Relaxed structures from a DFT study of a free-standing (101) film of 8 cation layers cut from polar orthorhombic (Pmn21) HfO2; indexed on a 3.4 × 5.1 × 3.8 Å cell, bare, faces named by its polarization as cut

They can include metastable forms, forms that only their symmetry keeps from distorting, and reference structures, such as a clean host or a free molecule. Many lattices were held, and may come from another functional. Learned potentials proposed many of the starting structures, and made any amorphous part.

A film (16 Hf and 32 O atoms), relaxed in r2SCAN+rVV10:
48
Lattice="5.0933 0 0 0 5.1313 0 0 0 34" pbc="T T F"
O 4.636 0.42 6.991
O 2.107 2.862 7.2
Hf 3.391 4.283 7.901
Hf 0.763 1.632 8.123
O 4.585 3.06 8.897
O 1.944 0.083 8.982
O 4.554 0.496 9.513
O 1.8 2.57 9.836
Hf 0.541 4.068 10.545
Hf 3.018 1.167 10.646
O 3.779 4.409 11.508
O 1.336 0.5 11.623
O 3.873 1.949 12.256
O 1.232 3.153 12.33
Hf 0.567 1.444 13.291
Hf 3.079 3.682 13.262
O 4.36 0.051 14.216
O 1.818 5.048 14.28
O 4.365 2.608 14.629
O 1.823 2.471 14.673
Hf 3.113 1.089 15.617
Hf 0.541 3.975 15.629
O 3.803 4.506 16.57
O 1.328 0.551 16.674
O 3.856 2.006 17.293
O 1.242 3.172 17.339
Hf 0.484 1.367 18.293
Hf 3.08 3.642 18.317
O 4.233 0.053 19.092
O 1.884 2.246 19.521
O 1.8 4.854 19.658
O 4.424 2.579 19.819
Hf 3.164 0.976 20.668
Hf 0.829 3.539 20.959
O 4.508 4.884 21.641
O 2.314 2.461 21.957
O 2.062 5.036 22.322
O 4.913 2.487 22.559
Hf 3.559 3.885 23.279
Hf 1.146 1.322 23.574
O 5.013 4.918 24.255
O 2.506 2.564 24.467
O 2.388 0.047 25.063
O 0.006 2.348 25.24
Hf 1.084 3.872 25.994
Hf 3.59 1.35 26.08
O 4.872 5.086 26.894
O 2.384 2.638 27.009

A film (16 Hf and 32 O atoms), relaxed in r2SCAN+rVV10:
48
Lattice="5.0933 0 0 0 5.1313 0 0 0 34.3" pbc="T T F"
O 5.082 0.283 7.021
O 2.372 2.878 7.247
Hf 3.848 4.153 7.927
Hf 1.165 1.551 8.126
O 2.573 0.26 8.756
O 4.712 2.655 9.046
O 4.985 0.043 9.593
O 2.006 2.452 9.936
Hf 3.524 1.173 10.504
Hf 0.73 3.735 10.839
O 2.209 5.07 11.445
O 4.294 2.642 11.794
O 4.65 0.083 12.134
O 1.651 2.809 12.537
Hf 3.106 4.143 13.134
Hf 0.318 1.575 13.469
O 1.605 5.109 14.278
O 4.017 2.803 14.457
O 4.154 0.283 14.584
O 1.337 2.458 15.086
Hf 2.736 1.151 15.809
Hf 0.202 4.005 15.826
O 3.427 4.477 16.714
O 1.04 0.499 16.884
O 3.588 2.037 17.415
O 0.881 3.19 17.586
Hf 0.19 1.384 18.49
Hf 2.749 3.661 18.474
O 3.884 0.079 19.213
O 1.608 2.251 19.715
O 1.471 4.863 19.843
O 4.152 2.559 20.021
Hf 2.866 0.961 20.831
Hf 0.56 3.523 21.166
O 4.199 4.857 21.762
O 2.105 2.453 22.165
O 1.749 5.025 22.506
O 4.757 2.597 22.855
Hf 3.278 3.932 23.461
Hf 0.979 1.363 23.796
O 4.554 0.085 24.363
O 2.441 2.493 24.707
O 2.167 5.012 25.253
O 0.028 2.276 25.544
Hf 3.713 0.985 26.174
Hf 1.305 3.514 26.373
O 4.921 4.789 27.051
O 2.538 2.252 27.279

A film (16 Hf and 32 O atoms), relaxed in r2SCAN+rVV10:
48
Lattice="5.0933 0 0 0 5.1313 0 0 0 34.3" pbc="T T F"
O 1.472 2.71 6.993
O 3.9 0.365 7.348
Hf 2.647 3.936 7.979
Hf 0.227 1.54 8.143
O 4.309 3.201 8.775
O 1.507 0.087 9.049
O 1.679 2.68 9.581
O 4.46 0.938 9.977
Hf 0.147 4.09 10.453
Hf 2.629 1.236 10.734
O 3.344 4.324 11.199
O 1.177 0.207 11.914
O 0.729 2.859 12.023
O 3.388 2.045 12.392
Hf 2.363 3.807 12.979
Hf 0.059 1.353 13.35
O 3.717 5.045 13.849
O 1.634 2.364 14.4
O 1.23 4.919 14.565
O 4.292 2.182 15.046
Hf 2.77 0.854 15.549
Hf 0.541 3.442 15.972
O 4.062 4.696 16.443
O 2.092 2.327 16.951
O 1.66 4.929 17.216
O 4.791 2.603 17.718
Hf 3.22 3.85 18.193
Hf 0.979 1.292 18.59
O 4.493 0.034 19.067
O 2.508 2.391 19.549
O 2.099 4.925 19.883
O 0.111 2.127 20.332
Hf 3.668 0.858 20.846
Hf 1.378 3.439 21.206
O 4.933 4.711 21.763
O 2.852 2.292 22.134
O 2.535 4.888 22.586
O 0.383 2.515 22.888
Hf 4.09 3.765 23.581
Hf 1.667 1.238 23.719
O 0.133 0.086 24.432
O 2.626 2.77 24.653
O 2.468 0.392 25.501
O 4.954 2.93 25.523
Hf 0.996 4.375 26.317
Hf 3.518 1.873 26.419
O 4.861 0.508 27.192
O 2.269 3.116 27.307

A film (16 Hf and 32 O atoms), relaxed in r2SCAN+rVV10:
48
Lattice="5.0933 0 0 0 5.1313 0 0 0 34.3" pbc="T T F"
O 2.788 5.064 6.989
O 0.051 2.456 7.244
Hf 1.553 1.194 7.893
Hf 3.947 3.801 8.106
O 0.294 5.066 8.696
O 2.386 2.704 9.025
O 2.692 0.187 9.568
O 4.752 2.944 9.951
Hf 1.229 4.176 10.467
Hf 3.511 1.624 10.824
O 5.047 0.349 11.339
O 1.951 2.692 11.77
O 2.347 0.095 12.135
O 4.358 2.469 12.589
Hf 0.814 1.189 13.091
Hf 3.069 3.762 13.477
O 4.572 5.1 14.051
O 1.541 2.657 14.433
O 1.926 0.097 14.707
O 3.989 2.854 15.169
Hf 0.361 4.175 15.736
Hf 2.668 1.589 16.072
O 3.925 5.085 16.917
O 1.298 2.854 17.044
O 1.384 0.344 17.167
O 3.672 2.405 17.717
Hf 2.545 4.013 18.376
Hf 5.08 1.153 18.483
O 0.708 4.455 19.227
O 3.509 0.343 19.672
O 0.727 2.048 20.11
O 3.044 3.071 20.12
Hf 4.812 3.806 20.903
Hf 2.477 1.373 21.216
O 1.025 5.114 21.777
O 4.081 2.331 22.249
O 3.663 4.924 22.49
O 1.596 2.258 22.89
Hf 0.111 0.888 23.475
Hf 2.933 3.475 23.834
O 1.408 4.744 24.382
O 4.398 2.336 24.752
O 4.108 4.948 25.256
O 1.985 2.561 25.579
Hf 0.568 3.845 26.192
Hf 3.261 1.322 26.399
O 1.774 0.047 27.066
O 4.487 2.588 27.311
